Relaxed point defects in HgCa3O6 (C2)

Each is one defect in a periodic cell, named by the atoms that it adds and removes. Nearby atoms may have rearranged, and its site needn't be the most stable one. Unless it was free, the lattice is the bulk crystal's, which may come from another functional.

Hg in place of one Ca atom (Ca23Hg9O48, charge -1, atomic moments summing to 0.9 μB), loosely relaxed in r2SCAN:
80
Lattice="6.535 -7.2451 -0.0626 6.535 7.2451 -0.0626 -0.7114 0 12.4472" pbc="T T T"
Ca 6.53 -0.002 -0.054
Ca 3.281 -1.821 -0.032
Ca 9.823 -1.735 -0.001
Ca 3.247 1.855 0.009
Ca 6.522 3.606 -0.048
O 11.219 0.083 0.543
O 7.669 -1.815 0.949
O 7.725 1.802 0.94
O 7.691 -5.437 0.985
O 4.442 -3.612 0.97
O 4.415 0.007 0.978
O 4.429 3.584 1.025
O 7.797 5.267 1.02
O 7.108 0.99 2.035
O 10.385 2.776 1.973
O 7.198 -6.238 2.141
O 7.109 -2.636 2.059
O 3.844 -0.824 2.079
O 3.839 2.798 2.147
O 7.077 4.56 2.102
O 10.295 -0.957 2.162
Ca 11.51 0.901 2.874
Ca 8.237 -4.441 3.112
Ca 4.981 -2.655 3.099
Ca 1.709 -0.819 3.147
Ca 8.231 -0.831 3.108
Ca 4.979 0.988 3.12
Ca 8.264 2.786 3.063
Ca 4.957 4.601 3.171
O 9.403 1.027 4.124
O 6.088 -4.423 4.161
O 2.858 -2.602 4.19
O 9.339 -2.633 4.232
O 6.086 -0.794 4.19
O 6.14 2.798 4.193
O 6.127 6.466 4.181
O 2.877 1.012 4.273
Hg 6.18 -4.339 6.133
Hg 9.457 1.067 6.101
Hg 9.438 -2.565 6.193
Hg 2.904 -2.513 6.166
Hg 6.181 -0.742 6.166
Hg 6.182 2.857 6.168
Hg 6.169 6.519 6.153
Hg 2.941 1.099 6.253
O 6.285 -4.295 8.111
O 2.958 -2.46 8.145
O 6.241 -0.725 8.146
O 9.505 1.087 8.079
O 6.234 2.888 8.145
O 6.233 6.516 8.131
O 9.541 -2.52 8.167
O 2.981 1.14 8.238
Ca 4.122 -4.327 9.149
Ca 10.646 -0.764 9.227
Ca 7.381 1.046 9.207
Ca 7.386 4.66 9.181
Ca 7.42 -2.562 9.266
Ca 4.108 -0.725 9.263
Ca 0.813 1.064 9.253
Ca 4.128 2.946 9.373
O 5.212 -6.164 10.17
O 5.276 -2.522 10.241
O 8.517 2.852 10.174
O 1.909 -0.777 10.336
O 8.522 -0.729 10.269
O 5.268 1.021 10.282
O 1.923 2.79 10.336
O 5.481 4.821 10.39
O 4.125 4.699 10.971
O 4.664 -5.214 11.169
O 7.948 3.619 11.32
O 7.931 -3.586 11.364
O 4.633 -1.795 11.368
O 7.899 0.053 11.369
O 4.655 1.799 11.393
O 1.349 0.024 11.456
Ca 9.168 1.818 12.269
Hg 5.854 7.041 12.266
Ca 5.836 -3.634 12.38

Hg in place of one O atom (Ca24Hg9O47, charge +2), relaxed in r2SCAN:
80
Lattice="6.535 -7.2451 -0.0626 6.535 7.2451 -0.0626 -0.7114 0 12.4472" pbc="T T T"
Ca 13.05 -0.001 -0.115
Ca 6.496 3.626 -0.032
O 7.65 -1.76 0.912
O 4.448 -0.031 0.932
O 7.709 1.813 0.932
O 7.696 5.467 0.943
O 7.806 -5.483 0.969
O 4.52 -3.594 0.982
O 10.912 0.002 0.952
O 4.676 2.972 1.476
Hg 9.352 -3.63 1.733
O 7.416 -2.78 1.984
O 10.414 -0.983 1.967
O 3.832 -0.797 2.04
O 7.143 0.97 2.018
O 10.366 2.849 1.97
O 7.108 4.651 2.036
O 7.09 -6.125 2.111
Ca 5.018 1.046 3.016
Ca 11.398 1.005 3.025
Ca 4.882 -2.586 3.119
Ca 1.744 -0.784 3.097
Ca 8.251 -0.774 3.091
Ca 8.24 2.819 3.06
Ca 5.179 4.711 3.275
Ca 7.843 -4.678 3.779
O 9.341 -2.74 4.12
O 6.13 -0.807 4.073
O 9.338 1.002 4.112
O 2.794 -2.559 4.195
O 2.905 1.027 4.216
O 6.122 2.834 4.177
O 6.181 6.627 4.179
O 5.729 -4.393 4.337
Hg 9.466 -2.605 6.119
Hg 6.187 -0.745 6.063
Hg 9.446 1.071 6.094
Hg 2.894 -2.547 6.178
Hg 3.001 1.023 6.213
Hg 6.194 2.892 6.158
Hg 6.225 6.573 6.166
Hg 5.916 -4.35 6.314
O 6.26 -0.732 8.044
O 9.532 -2.536 8.089
O 9.547 1.105 8.066
O 6.252 2.944 8.129
O 6.257 6.515 8.138
O 6.233 -4.365 8.248
O 2.99 -2.565 8.156
O 2.993 1.071 8.183
Ca 10.674 -0.754 9.127
Ca 7.381 1.093 9.114
Ca 7.397 -2.561 9.152
Ca 4.158 -0.803 9.192
Ca 4.145 2.87 9.202
Ca 7.392 4.685 9.215
Ca 4.093 -4.396 9.274
Ca 0.845 1.018 9.255
O 8.494 -0.721 10.135
O 5.264 1.023 10.201
O 8.514 2.868 10.243
O 5.244 -6.243 10.297
O 5.319 -2.614 10.254
O 2.056 -0.778 10.287
O 1.982 2.84 10.296
O 5.245 4.675 10.281
O 7.907 0.099 11.24
O 4.687 -1.813 11.343
O 4.697 1.835 11.309
O 7.884 3.646 11.348
O 4.65 -5.439 11.399
O 8.075 -3.594 11.406
O 1.314 -0.078 11.366
O 4.619 5.431 11.394
Ca 9.074 -1.587 12.152
Ca 2.614 1.61 12.184
Ca 5.844 -3.652 12.298
Ca 5.818 0.047 12.322
Ca 9.074 1.88 12.33
Ca 2.565 -1.844 12.388

Hg in place of one O atom (Ca24Hg9O47, charge -2), loosely relaxed in r2SCAN:
80
Lattice="6.535 -7.2451 -0.0626 6.535 7.2451 -0.0626 -0.7114 0 12.4472" pbc="T T T"
Ca 6.527 -3.579 -0.062
Ca 3.096 1.822 0.14
O 7.91 1.908 0.734
O 7.645 -1.777 0.913
O 10.953 -0.058 0.947
O 7.8 5.51 0.882
O 7.492 -5.444 1.004
O 4.417 -3.605 0.973
O 4.439 0.087 1.147
Hg 5.505 2.741 1.626
O 7.4 1.03 1.816
O 7.072 4.663 1.885
O 7.021 -2.586 2.008
O 10.378 -0.966 1.979
O 10.384 2.785 1.993
O 6.98 -6.3 2.101
O 3.702 -0.786 2.117
O 3.356 2.996 2.212
Ca 8.118 -0.777 3.002
Ca 11.409 0.96 3.047
Ca 4.905 -2.59 3.061
Ca 8.215 2.815 3.14
Ca 7.994 -4.415 3.162
Ca 1.523 -0.856 3.157
Ca 4.511 0.942 3.443
Ca 4.566 4.641 3.494
O 5.902 2.813 3.743
O 2.819 -2.513 4.109
O 5.975 -0.709 4.075
O 9.344 0.949 4.055
O 5.862 -4.389 4.232
O 5.949 6.408 4.202
O 8.995 -2.509 4.364
O 2.434 0.963 4.399
Hg 6.224 -0.804 6.045
Hg 2.955 -2.559 6.105
Hg 9.488 1.007 6.051
Hg 6.127 -4.383 6.195
Hg 7.09 2.842 6.191
Hg 6.156 6.464 6.176
Hg 9.299 -2.564 6.326
Hg 2.73 1.046 6.358
O 6.425 -0.944 7.996
O 9.676 0.996 8.038
O 3.132 -2.564 8.096
O 6.348 6.528 8.139
O 6.377 -4.408 8.159
O 9.579 -2.642 8.269
O 3.009 1.061 8.296
O 6.225 2.947 8.282
Ca 7.508 4.616 9.049
Ca 7.333 0.996 9.113
Ca 4.219 -4.439 9.163
Ca 4.26 -0.784 9.204
Ca 10.701 -0.813 9.153
Ca 7.46 -2.636 9.266
Ca 0.915 1.004 9.331
Ca 4.304 2.682 9.483
O 5.397 0.805 10.107
O 8.676 2.705 10.095
O 8.582 -0.825 10.236
O 5.36 4.733 10.224
O 5.308 -6.275 10.25
O 5.311 -2.633 10.272
O 2.02 -0.796 10.335
O 1.989 2.777 10.4
O 8.296 3.695 11.124
O 4.754 -5.421 11.329
O 7.945 -3.627 11.423
O 4.692 -1.823 11.354
O 1.405 0 11.443
O 8.016 -0.016 11.355
O 4.702 5.43 11.385
O 4.502 2.4 12.042
Ca 6.273 3.782 12.03
Ca 5.774 0.213 12.19
Ca 9.088 -1.834 12.343
Ca 12.339 -0.015 12.319
Ca 9.219 1.797 12.258
Ca 2.672 -1.729 12.403

Hg in place of one O atom (Ca24Hg9O47, charge -4), loosely relaxed in r2SCAN:
80
Lattice="6.535 -7.2451 -0.0626 6.535 7.2451 -0.0626 -0.7114 0 12.4472" pbc="T T T"
Ca 6.515 0.039 -0.054
O 7.755 -5.427 0.899
O 4.454 -3.614 0.912
O 4.389 -0.027 0.948
O 10.98 0.012 0.883
O 7.665 -1.766 0.951
O 7.722 1.865 0.951
O 4.395 3.692 0.993
O 7.664 5.371 1.007
O 7.077 -6.241 1.94
O 3.879 -4.411 2.025
O 7.158 -2.701 2.001
O 3.765 -0.916 1.98
O 10.316 -0.766 1.969
O 7.019 1.159 2.083
O 3.952 2.829 2.129
O 6.999 4.563 2.082
Ca 11.542 1.05 2.993
Ca 8.369 2.856 3.042
Ca 8.275 -4.487 3.126
Ca 8.165 -0.754 3.085
Ca 4.748 0.85 3.116
Ca 4.891 4.766 3.144
Ca 5.039 -2.579 3.216
Ca 1.671 -0.775 3.182
O 6.106 -0.706 3.877
O 6.155 -4.486 4.126
O 2.798 -2.583 4.122
O 9.329 -2.515 4.111
O 2.701 0.973 4.093
O 9.512 1.109 4.052
O 6.064 6.57 4.104
Hg 6.718 0.749 5.772
Hg 6.128 3.515 5.986
Hg 6.23 -4.544 6.142
Hg 9.432 -2.536 6.119
Hg 9.59 1.12 6.085
Hg 3.87 1.53 6.144
Hg 6.183 6.559 6.123
Hg 2.751 -2.592 6.159
Hg 5.553 -1.779 6.351
O 9.494 -2.509 8.119
O 9.641 1.058 8.1
O 6.237 6.537 8.134
O 6.298 -4.447 8.16
O 2.924 -2.604 8.185
O 2.954 1.041 8.225
O 6.253 -0.713 8.34
O 6.236 2.96 8.263
Ca 7.345 1.092 9.059
Ca 4.145 2.8 9.132
Ca 4.152 -4.412 9.189
Ca 7.356 -2.517 9.179
Ca 10.676 -0.784 9.152
Ca 4.112 -0.746 9.17
Ca 0.948 1.013 9.196
Ca 7.359 4.624 9.153
O 5.299 -6.24 10.277
O 5.22 -2.672 10.299
O 1.963 -0.852 10.332
O 8.582 -0.733 10.267
O 5.249 1.002 10.345
O 8.585 2.82 10.262
O 2 2.856 10.325
O 5.23 4.648 10.304
O 7.922 -3.559 11.343
O 7.894 3.598 11.332
O 4.674 -5.453 11.382
O 4.657 -1.798 11.368
O 1.411 0.006 11.421
O 7.9 0.029 11.35
O 4.639 1.853 11.411
O 4.642 5.471 11.408
Ca 9.063 -1.767 12.332
Ca 9.096 1.815 12.315
Ca 5.836 -3.615 12.368
Ca 2.538 -1.847 12.374
Ca -0.684 -0.004 12.414
Ca 2.566 1.851 12.393
Ca 5.792 3.629 12.374

Hg in place of one O atom (Ca24Hg9O47, charge +1, atomic moments summing to 0.8 μB), loosely relaxed in r2SCAN:
80
Lattice="6.535 -7.2451 -0.0626 6.535 7.2451 -0.0626 -0.7114 0 12.4472" pbc="T T T"
Ca 6.538 3.614 -0.044
O 4.453 -0.054 0.928
O 10.938 0.028 0.923
O 7.733 1.786 0.934
O 7.712 5.494 0.922
O 7.783 -5.489 0.967
O 4.437 -3.61 0.957
O 7.66 -1.826 0.972
O 4.918 2.859 1.4
Hg 9.497 -3.641 1.743
O 10.433 -0.937 1.955
O 3.797 -0.773 2.042
O 7.168 0.947 2.022
O 10.341 2.843 1.985
O 7.152 4.676 2.025
O 7.032 -6.13 2.085
O 7.006 -2.63 2.066
Ca 11.375 1.007 3.027
Ca 5.013 1.075 2.996
Ca 4.856 -2.552 3.097
Ca 8.214 -0.829 3.089
Ca 1.724 -0.727 3.094
Ca 8.227 2.814 3.055
Ca 5.206 4.717 3.245
Ca 7.78 -4.532 3.631
O 6.076 -0.744 4.124
O 9.312 0.994 4.12
O 9.352 -2.677 4.153
O 2.75 -2.525 4.2
O 2.829 1.131 4.178
O 6.126 2.854 4.186
O 6.159 6.622 4.182
O 5.682 -4.377 4.337
Hg 9.46 -2.572 6.15
Hg 6.167 -0.723 6.103
Hg 9.444 1.059 6.098
Hg 2.883 -2.537 6.178
Hg 2.954 1.077 6.17
Hg 6.204 2.891 6.161
Hg 6.214 6.564 6.164
Hg 5.928 -4.355 6.303
O 9.544 -2.547 8.13
O 6.281 -0.759 8.083
O 3.008 1.051 8.148
O 9.563 1.087 8.074
O 6.269 2.915 8.134
O 6.265 6.5 8.139
O 6.256 -4.377 8.237
O 3.005 -2.579 8.158
Ca 10.682 -0.769 9.148
Ca 7.396 1.065 9.128
Ca 7.414 -2.586 9.184
Ca 4.168 -0.82 9.198
Ca 4.156 2.844 9.204
Ca 7.402 4.663 9.206
Ca 4.12 -4.405 9.277
Ca 0.867 1.009 9.251
O 8.513 -0.74 10.159
O 5.283 0.986 10.177
O 8.535 2.843 10.228
O 5.261 -6.247 10.292
O 5.329 -2.628 10.276
O 2.048 -0.798 10.272
O 2.008 2.812 10.276
O 5.256 4.661 10.287
O 7.911 0.077 11.258
O 4.73 1.8 11.29
O 7.902 3.634 11.319
O 4.666 -5.433 11.39
O 8.076 -3.623 11.379
O 4.685 -1.825 11.355
O 1.348 -0.06 11.356
O 4.622 5.422 11.396
Ca 9.066 -1.614 12.192
Ca 2.65 1.636 12.211
Ca 12.346 0.004 12.319
Ca 9.081 1.863 12.327
Ca 5.85 -3.646 12.383
Ca 2.562 -1.838 12.378
Ca 5.832 0.014 12.35

Hg in place of one O atom (Ca24Hg9O47, charge -3, atomic moments summing to 0.7 μB), relaxed in r2SCAN:
80
Lattice="6.535 -7.2451 -0.0626 6.535 7.2451 -0.0626 -0.7114 0 12.4472" pbc="T T T"
O 7.76 -5.423 0.911
O 4.46 -3.61 0.92
O 7.673 -1.768 0.948
O 4.401 -0.031 0.936
O 10.993 0.02 0.888
O 7.726 1.866 0.944
O 4.396 3.693 1
O 7.676 5.371 1.016
O 7.121 -6.249 1.969
O 3.887 -4.408 2.03
O 7.153 -2.693 1.998
O 3.765 -0.894 1.983
O 10.319 -0.75 1.973
O 7.033 1.158 2.074
O 3.962 2.83 2.138
O 7.007 4.572 2.095
Ca 11.546 1.052 2.997
Ca 8.378 2.853 3.02
Ca 8.278 -4.451 3.101
Ca 8.164 -0.753 3.08
Ca 4.826 0.854 3.059
Ca 4.887 4.782 3.141
Ca 5.042 -2.579 3.209
Ca 1.683 -0.786 3.171
O 6.108 -0.716 3.893
O 6.174 -4.488 4.124
O 2.771 -2.587 4.144
O 9.318 -2.517 4.11
O 2.779 1.006 4.118
O 9.488 1.103 4.068
O 6.094 6.577 4.112
Hg 6.646 0.798 5.78
Hg 5.936 3.508 6.011
Hg 6.242 -4.543 6.139
Hg 9.423 -2.525 6.113
Hg 9.554 1.117 6.088
Hg 6.182 6.568 6.127
Hg 2.775 -2.588 6.169
Hg 3.562 1.227 6.158
Hg 5.558 -1.784 6.347
O 9.506 -2.521 8.108
O 9.62 1.063 8.092
O 6.25 6.541 8.132
O 6.305 -4.453 8.155
O 2.921 -2.594 8.183
O 2.988 1.054 8.231
O 6.213 2.968 8.238
O 6.27 -0.706 8.312
Ca 7.344 1.097 9.067
Ca 4.153 -4.416 9.191
Ca 7.369 -2.518 9.175
Ca 4.153 -0.77 9.191
Ca 10.675 -0.779 9.152
Ca 0.928 1.02 9.224
Ca 4.158 2.831 9.176
Ca 7.36 4.627 9.162
O 5.3 -6.243 10.274
O 5.231 -2.672 10.287
O 1.986 -0.83 10.318
O 8.586 -0.735 10.26
O 5.249 1.009 10.337
O 8.581 2.827 10.255
O 2.008 2.853 10.32
O 5.241 4.664 10.307
O 7.93 -3.567 11.338
O 7.91 0.033 11.341
O 7.899 3.604 11.33
O 4.684 -5.449 11.377
O 4.669 -1.803 11.36
O 1.413 0.005 11.415
O 4.65 1.857 11.41
O 4.649 5.477 11.413
Ca 9.069 -1.762 12.332
Ca 9.105 1.819 12.309
Ca 5.842 -3.614 12.363
Ca 2.546 -1.845 12.367
Ca -0.677 0 12.423
Ca 5.818 0.035 12.379
Ca 2.573 1.851 12.392
Ca 5.797 3.637 12.38

O in place of one Ca atom (Ca23Hg8O49, charge +2, atomic moments summing to 1.7 μB), loosely relaxed in r2SCAN:
80
Lattice="6.535 -7.2451 -0.0626 6.535 7.2451 -0.0626 -0.7114 0 12.4472" pbc="T T T"
Ca 6.555 -3.646 -0.057
O 6.584 6.725 0.747
O 7.543 5.727 0.842
O 4.443 -3.614 0.94
O 7.658 1.87 0.944
O 7.711 -1.801 0.954
O 4.411 -0.015 0.991
O 4.462 3.617 0.997
O 10.611 0.072 1.055
O 7.666 -5.561 1.159
O 6.983 -6.601 1.769
O 7.206 4.791 1.909
O 7.15 -2.657 2.033
O 7.102 1.013 2.029
O 10.368 2.848 1.989
O 10.357 -0.876 2.075
O 3.753 -0.835 2.053
O 3.782 2.835 2.06
Ca 4.987 -2.615 3.084
Ca 8.198 -0.783 3.108
Ca 4.97 1.027 3.086
Ca 11.435 1.005 3.075
Ca 8.25 2.814 3.068
Ca 4.986 4.637 3.134
Ca 8.325 -4.292 3.203
Ca 1.794 -0.785 3.35
O 6.154 -4.458 4.11
O 9.353 1.066 4.143
O 6.136 2.893 4.132
O 2.856 -2.614 4.193
O 9.422 -2.505 4.181
O 6.071 -0.765 4.165
O 2.834 1.097 4.202
O 6.14 6.496 4.175
Hg 6.201 -4.429 6.106
Hg 6.182 -0.746 6.148
Hg 9.451 1.076 6.129
Hg 6.219 2.901 6.123
Hg 2.919 -2.553 6.17
Hg 9.473 -2.513 6.166
Hg 2.92 1.1 6.19
Hg 6.182 6.518 6.165
O 6.232 -4.396 8.093
O 9.528 -2.569 8.139
O 2.986 -2.516 8.143
O 6.287 -0.755 8.128
O 9.555 1.078 8.11
O 6.285 2.875 8.105
O 6.244 6.518 8.146
O 3.004 1.058 8.162
Ca 4.086 -4.316 9.084
Ca 7.397 -2.612 9.195
Ca 4.183 -0.77 9.203
Ca 10.658 -0.792 9.177
Ca 7.412 1.037 9.182
Ca 4.122 2.816 9.205
Ca 7.395 4.671 9.163
Ca 0.885 1.024 9.254
O 8.521 -0.799 10.234
O 5.276 4.591 10.234
O 5.263 -6.197 10.34
O 5.243 -2.679 10.265
O 2.069 -0.795 10.26
O 5.293 1.03 10.268
O 1.981 2.822 10.315
O 8.587 2.882 10.265
O 4.706 -1.816 11.349
O 1.413 -0.033 11.305
O 7.925 0.02 11.312
O 7.891 3.661 11.328
O 4.589 5.331 11.258
O 4.686 -5.517 11.351
O 7.922 -3.627 11.364
O 4.61 1.782 11.356
Ca 2.608 -1.79 12.34
Ca 9.106 -1.805 12.337
Ca 9.048 1.848 12.345
Ca 5.76 3.58 12.305
Ca 5.833 0.007 12.379
Ca 2.514 1.786 12.404

O in place of one Ca atom (Ca23Hg8O49, charge -2), relaxed in r2SCAN:
80
Lattice="6.535 -7.2451 -0.0626 6.535 7.2451 -0.0626 -0.7114 0 12.4472" pbc="T T T"
Ca 6.585 -3.652 -0.052
Ca 3.273 -1.87 -0.03
Ca 6.531 0.003 0.039
Ca 3.337 1.7 0.141
O 4.518 3.714 0.786
O 4.48 -3.661 0.941
O 7.719 -1.841 0.933
O 4.455 -0.179 0.922
O 10.971 -0.013 0.897
O 7.778 1.832 0.862
O 7.674 5.403 0.896
O 7.693 -5.473 0.959
O 3.412 3.49 1.707
O 7.059 -6.287 2.032
O 7.121 -2.655 2.029
O 3.723 -0.851 2.017
O 10.401 -0.869 1.98
O 7.317 0.981 1.995
O 10.389 2.82 1.992
O 7.124 4.592 2.02
O 3.771 2.347 2.524
Ca 11.478 0.975 3.033
Ca 4.968 -2.505 3.079
Ca 1.686 -0.835 3.146
Ca 8.245 -0.84 3.086
Ca 8.26 2.793 3.066
Ca 4.991 4.484 3.141
Ca 8.114 -4.501 3.201
O 9.394 1.008 4.148
O 5.983 6.415 4.128
O 5.943 -4.396 4.173
O 2.879 -2.578 4.198
O 9.386 -2.628 4.172
O 6.327 -1.1 4.323
O 6.422 3.193 4.341
O 2.044 0.929 4.561
Hg 6.152 -4.387 6.142
Hg 9.472 -2.6 6.146
Hg 9.471 1.042 6.122
Hg 6.186 6.478 6.096
Hg 2.961 -2.548 6.17
Hg 6.274 -0.871 6.256
Hg 6.315 2.96 6.267
Hg 2.706 0.989 6.387
O 6.331 -4.399 8.128
O 9.563 -2.597 8.135
O 9.56 1.039 8.107
O 6.328 6.487 8.09
O 3.046 -2.572 8.163
O 6.286 -0.766 8.246
O 6.273 2.821 8.247
O 3.108 1.027 8.328
Ca 10.719 -0.81 9.142
Ca 4.186 -4.437 9.214
Ca 7.442 -2.638 9.246
Ca 7.416 1.001 9.237
Ca 7.449 4.625 9.182
Ca 4.184 -0.819 9.306
Ca 0.921 0.995 9.307
Ca 4.169 2.805 9.314
O 5.313 -6.256 10.238
O 8.587 -0.815 10.234
O 8.611 2.796 10.204
O 5.333 4.628 10.249
O 5.31 -2.683 10.276
O 2.011 -0.846 10.327
O 2.035 2.773 10.344
O 5.312 0.975 10.351
O 4.698 -5.465 11.341
O 7.939 -0.007 11.317
O 7.957 3.586 11.282
O 4.698 5.468 11.303
O 7.971 -3.662 11.375
O 4.704 -1.864 11.373
O 1.409 -0.022 11.416
O 4.669 1.805 11.409
Ca 9.099 -1.785 12.316
Ca 9.134 1.799 12.33
Ca 5.884 3.601 12.348
Ca 5.834 7.225 12.382

O in place of one Ca atom (Ca23Hg8O49, charge -4), loosely relaxed in r2SCAN:
80
Lattice="6.535 -7.2451 -0.0626 6.535 7.2451 -0.0626 -0.7114 0 12.4472" pbc="T T T"
Ca 9.821 -1.929 -0.032
Ca 6.477 0.017 0.01
Ca 3.311 1.777 0.012
O 7.671 5.413 0.821
O 7.688 -5.482 0.887
O 4.441 -3.682 0.893
O 7.663 -1.797 0.871
O 4.367 -0.09 0.887
O 10.955 -0.022 0.876
O 7.727 1.814 0.913
O 4.607 3.546 0.959
O 3.351 3.441 1.704
O 7.062 -2.632 1.946
O 7.059 -6.28 1.977
O 3.721 -0.875 1.967
O 10.359 -0.837 1.976
O 10.325 2.827 1.951
O 7.136 4.646 1.985
O 7.124 1.048 2.051
Ca 4.954 -2.538 3.042
Ca 11.458 1.026 2.991
Ca 8.181 -4.425 3.053
Ca 1.678 -0.806 3.148
Ca 8.176 -0.81 3.076
Ca 8.201 2.839 3.106
Ca 4.962 4.615 3.17
O 6.026 -4.41 4.085
O 2.918 -2.556 4.137
O 9.302 -2.59 4.106
O 9.389 1.05 4.085
O 6.042 6.617 4.08
O 6.317 -1.262 4.289
O 2.439 1.059 4.292
O 6.727 3.883 4.54
O 5.441 3.932 5.302
Hg 6.165 -4.397 6.067
Hg 2.894 -2.6 6.118
Hg 9.444 -2.598 6.084
Hg 9.359 1.041 6.091
Hg 6.124 6.431 6.065
Hg 6.245 -1.019 6.25
Hg 2.855 1.032 6.207
Hg 6.366 1.863 6.165
O 6.277 -4.453 8.066
O 2.989 -2.646 8.113
O 9.517 -2.628 8.086
O 9.54 0.967 8.092
O 6.254 6.443 8.076
O 3.034 0.966 8.198
O 6.234 -0.906 8.273
O 6.259 2.813 8.361
Ca 10.66 -0.86 9.128
Ca 7.357 4.536 9.104
Ca 4.131 -4.495 9.163
Ca 7.412 -2.674 9.199
Ca 4.124 -0.888 9.224
Ca 0.884 0.938 9.207
Ca 7.335 0.985 9.179
Ca 4.205 2.762 9.181
O 5.289 -6.278 10.208
O 8.611 2.752 10.227
O 5.249 -2.747 10.255
O 1.968 -0.884 10.265
O 8.537 -0.876 10.264
O 5.2 0.863 10.323
O 2.011 2.73 10.269
O 5.25 4.609 10.274
O 4.666 -5.494 11.317
O 7.953 -3.701 11.308
O 4.657 -1.895 11.333
O 7.903 -0.063 11.345
O 1.387 -0.024 11.342
O 4.669 1.804 11.35
O 7.922 3.558 11.273
O 4.638 5.48 11.328
Ca 5.844 -3.664 12.342
Ca 9.077 1.758 12.313
Ca 5.839 3.603 12.335
Ca 5.82 7.214 12.339
Ca 2.535 -1.863 12.367

O in place of one Ca atom (Ca23Hg8O49, charge +1, atomic moments summing to 0.9 μB), loosely relaxed in r2SCAN:
80
Lattice="6.535 -7.2451 -0.0626 6.535 7.2451 -0.0626 -0.7114 0 12.4472" pbc="T T T"
Ca 6.561 -3.637 -0.058
Ca 9.852 -1.77 -0.089
Ca 9.765 1.832 -0.08
O 6.566 6.709 0.728
O 7.533 5.735 0.835
O 4.45 -3.591 0.934
O 7.709 -1.803 0.944
O 7.647 1.882 0.943
O 4.429 -0.023 0.994
O 4.466 3.58 1.002
O 10.525 0.116 1.101
O 7.656 -5.567 1.159
O 6.969 -6.603 1.764
O 7.201 4.796 1.905
O 7.155 -2.661 2.034
O 7.105 1.013 2.028
O 3.834 -4.364 2.052
O 10.368 -0.92 2.121
O 3.742 -0.827 2.05
O 3.769 2.814 2.069
Ca 11.413 0.981 3.04
Ca 4.993 -2.605 3.068
Ca 8.239 -0.781 3.075
Ca 4.977 1.029 3.074
Ca 8.253 2.821 3.051
Ca 4.977 4.634 3.119
Ca 8.317 -4.297 3.199
Ca 1.783 -0.782 3.334
O 6.147 -4.461 4.108
O 9.344 1.082 4.149
O 6.144 2.89 4.128
O 2.856 -2.602 4.186
O 9.41 -2.529 4.197
O 6.08 -0.76 4.155
O 2.835 1.094 4.2
O 6.148 6.494 4.184
Hg 6.201 -4.437 6.104
Hg 6.187 -0.744 6.139
Hg 9.453 1.076 6.135
Hg 6.228 2.903 6.12
Hg 2.917 -2.551 6.166
Hg 9.465 -2.52 6.181
Hg 2.915 1.104 6.19
Hg 6.185 6.528 6.172
O 6.233 -4.398 8.089
O 9.523 -2.562 8.15
O 2.99 -2.526 8.135
O 6.288 -0.754 8.117
O 9.559 1.072 8.114
O 6.295 2.876 8.097
O 3.005 1.066 8.157
O 6.241 6.524 8.151
Ca 4.081 -4.323 9.088
Ca 7.398 -2.61 9.21
Ca 4.178 -0.774 9.204
Ca 10.67 -0.809 9.223
Ca 7.416 1.035 9.193
Ca 4.125 2.831 9.22
Ca 7.395 4.689 9.193
Ca 0.896 1.003 9.284
O 2.101 -0.797 10.238
O 8.514 -0.798 10.221
O 5.296 4.58 10.21
O 5.259 -6.173 10.331
O 5.242 -2.684 10.253
O 5.285 1.026 10.253
O 1.975 2.825 10.315
O 8.585 2.882 10.263
O 4.718 -1.819 11.345
O 1.415 -0.037 11.318
O 7.91 0.028 11.304
O 7.905 3.651 11.344
O 4.581 5.301 11.282
O 4.689 -5.505 11.359
O 7.932 -3.621 11.373
O 4.611 1.776 11.351
Ca 2.605 -1.775 12.317
Ca 5.756 3.594 12.287
Ca 5.841 0.011 12.372
Ca 2.51 1.77 12.395

O in place of one Ca atom (Ca23Hg8O49, charge -1, atomic moments summing to 0.9 μB), loosely relaxed in r2SCAN:
80
Lattice="6.535 -7.2451 -0.0626 6.535 7.2451 -0.0626 -0.7114 0 12.4472" pbc="T T T"
Ca 6.583 -3.662 -0.049
Ca 0.038 -0.027 0.003
Ca 6.578 -0.025 -0.032
Ca 3.316 1.791 0.088
O 4.528 3.739 0.797
O 7.715 -1.839 0.936
O 10.985 -0.018 0.897
O 7.757 1.791 0.905
O 7.77 5.4 0.935
O 7.704 -5.479 0.961
O 4.46 -3.636 0.958
O 4.445 -0.125 1.038
O 3.414 3.491 1.703
O 7.062 -6.288 2.033
O 7.11 -2.659 2.024
O 10.38 -0.856 1.977
O 3.771 -0.788 2.046
O 7.186 0.99 1.981
O 10.362 2.811 1.981
O 7.127 4.599 2.005
O 3.772 2.34 2.493
Ca 11.462 0.968 3.038
Ca 4.984 -2.59 3.127
Ca 8.219 -0.847 3.097
Ca 8.239 2.796 3.088
Ca 8.129 -4.509 3.21
Ca 1.607 -0.843 3.21
Ca 4.966 4.492 3.151
O 9.358 1.008 4.129
O 5.962 6.419 4.141
O 5.949 -4.426 4.185
O 2.879 -2.566 4.176
O 9.364 -2.626 4.173
O 6.274 -1.091 4.297
O 6.408 3.212 4.337
O 2.071 0.919 4.559
Hg 9.471 -2.597 6.145
Hg 9.462 1.038 6.104
Hg 6.169 6.477 6.109
Hg 6.158 -4.4 6.154
Hg 2.959 -2.546 6.153
Hg 6.256 -0.865 6.231
Hg 6.305 2.963 6.26
Hg 2.712 0.992 6.389
O 6.337 -4.395 8.139
O 3.052 -2.578 8.145
O 9.572 -2.595 8.136
O 9.578 1.039 8.09
O 6.336 6.487 8.101
O 6.294 -0.767 8.225
O 6.273 2.811 8.241
O 3.104 1.031 8.331
Ca 10.732 -0.81 9.141
Ca 4.198 -4.444 9.206
Ca 7.449 -2.628 9.231
Ca 7.431 1.003 9.208
Ca 7.445 4.611 9.153
Ca 4.187 -0.814 9.268
Ca 0.929 0.997 9.3
Ca 4.175 2.806 9.302
O 8.599 -0.803 10.23
O 8.622 2.798 10.205
O 5.336 -6.259 10.257
O 5.3 -2.657 10.293
O 2.01 -0.864 10.322
O 5.312 0.972 10.346
O 2.04 2.782 10.349
O 5.342 4.619 10.256
O 7.948 0 11.309
O 7.946 3.559 11.288
O 4.731 5.463 11.32
O 4.707 -5.467 11.351
O 7.967 -3.642 11.368
O 4.69 -1.847 11.387
O 1.487 -0.027 11.441
O 4.681 1.777 11.431
Ca 2.565 -1.925 12.338
Ca 9.108 -1.775 12.313
Ca 9.144 1.785 12.327
Ca 5.888 3.605 12.351
